Relaxed structures: P63/mmc Ru(0001) on P3221 SiO2(01-11)

5 cells of Ru(0001) on 1 of SiO2(01-11), with [1-100] along [2-1-10]; the film is strained by +4.2% and +1.4% in the plane and −1.2% along its normal. The learned potential PET-MAD placed the film on the substrate, for up to three pairs of terminations. DFT then relaxed up to 6 Å on each side of the interface, with the rest of the substrate held and the rest of the film rigid, and the same atoms of each slab alone.

The interface (O36Ru30Si18), relaxed in r2SCAN+rVV10:
84
Lattice="4.874 0 0 2.437 6.8404 0 0 0 44.8" pbc="T T F"
O 3.545 5.478 7.016
O 1.808 3.472 7.815
Si 2.731 4.816 8.13
O 4.761 1.616 8.28
Si 1.31 2.265 8.7
O 2.303 0.99 8.829
O 6.52 5.864 8.919
Si 3.807 0.562 8.986
O 3.58 4.306 9.488
O 1.1 2.708 10.261
O 4.152 0.84 10.931
Si 3.594 4.703 11.019
O 4.586 5.973 11.303
Si 5.047 2.236 11.453
O 2.179 5.136 11.654
O 4.017 3.386 11.882
Si 6.034 6.329 11.873
O 1.107 1.922 12.709
O 5.981 6.646 13.449
Si 1.132 2.183 14.304
O 4.112 5.115 14.453
O 2.092 3.445 14.625
Si 5.047 6.402 14.74
O 4.529 2.519 14.855
O 1.675 0.849 15.027
Si 3.569 3.78 15.175
O 5.981 6.158 16.03
O 3.544 4.042 16.771
Si 6.006 6.419 17.626
O 1.675 2.51 17.774
O 4.529 0.84 17.946
Si 2.61 3.797 18.061
O 4.529 6.755 18.176
O 6.549 5.085 18.349
Si 1.132 1.176 18.497
O 3.544 3.553 19.352
O 1.107 1.437 20.092
Si 3.535 3.833 20.942
O 6.5 6.775 20.954
O 4.479 5.113 21.211
Si 4.996 1.196 21.358
O 2.044 4.181 21.447
O 4.095 2.504 21.654
Si 5.965 5.459 21.72
O 0.927 0.867 22.718
O 5.927 5.814 23.287
O 2.306 2.459 24.235
Si 1.208 1.292 24.254
O 4.074 4.232 24.349
Si 5.091 5.459 24.615
O 4.266 6.83 25.045
O 4.725 1.739 25.057
Si 3.52 2.947 25.241
O 6.113 5.066 25.782
Ru 4.816 1.662 27.429
Ru 2.368 0.322 27.456
Ru 2.48 3.053 27.452
Ru 4.902 4.42 27.482
Ru 2.291 5.765 27.483
Ru 0.776 0.313 29.436
Ru 3.215 1.689 29.444
Ru 5.634 3.03 29.472
Ru 3.218 4.429 29.462
Ru 5.643 5.806 29.486
Ru 2.359 0.329 31.56
Ru 4.808 1.674 31.564
Ru 2.379 3.054 31.553
Ru 4.813 4.425 31.562
Ru 2.374 5.8 31.568
Ru 0.782 0.319 33.663
Ru 3.219 1.687 33.663
Ru 5.656 3.055 33.663
Ru 3.219 4.423 33.663
Ru 5.656 5.791 33.663
Ru 2.396 0.319 35.787
Ru 4.833 1.687 35.787
Ru 2.396 3.055 35.787
Ru 4.833 4.423 35.787
Ru 2.396 5.791 35.787
Ru 0.791 0.32 37.807
Ru 3.228 1.688 37.807
Ru 5.665 3.056 37.807
Ru 3.228 4.424 37.807
Ru 5.665 5.792 37.807

The strained slab of P63/mmc Ru(0001) alone (Ru30), relaxed in r2SCAN+rVV10:
30
Lattice="4.874 0 0 2.437 6.8404 0 0 0 24" pbc="T T F"
Ru 2.303 0.318 6.842
Ru 4.74 1.686 6.842
Ru 2.303 3.054 6.842
Ru 4.74 4.422 6.842
Ru 2.303 5.79 6.842
Ru 0.704 0.321 8.836
Ru 3.14 1.689 8.836
Ru 5.577 3.057 8.836
Ru 3.14 4.425 8.836
Ru 5.578 5.793 8.836
Ru 2.307 0.314 10.944
Ru 4.744 1.682 10.944
Ru 2.307 3.05 10.944
Ru 4.744 4.418 10.944
Ru 2.307 5.786 10.944
Ru 0.709 0.318 13.042
Ru 3.146 1.686 13.042
Ru 5.583 3.054 13.042
Ru 3.146 4.422 13.042
Ru 5.583 5.79 13.042
Ru 2.323 0.318 15.165
Ru 4.76 1.686 15.165
Ru 2.323 3.054 15.165
Ru 4.76 4.422 15.165
Ru 2.323 5.79 15.165
Ru 0.719 0.319 17.186
Ru 3.155 1.687 17.186
Ru 5.593 3.055 17.186
Ru 3.155 4.423 17.186
Ru 5.593 5.791 17.186
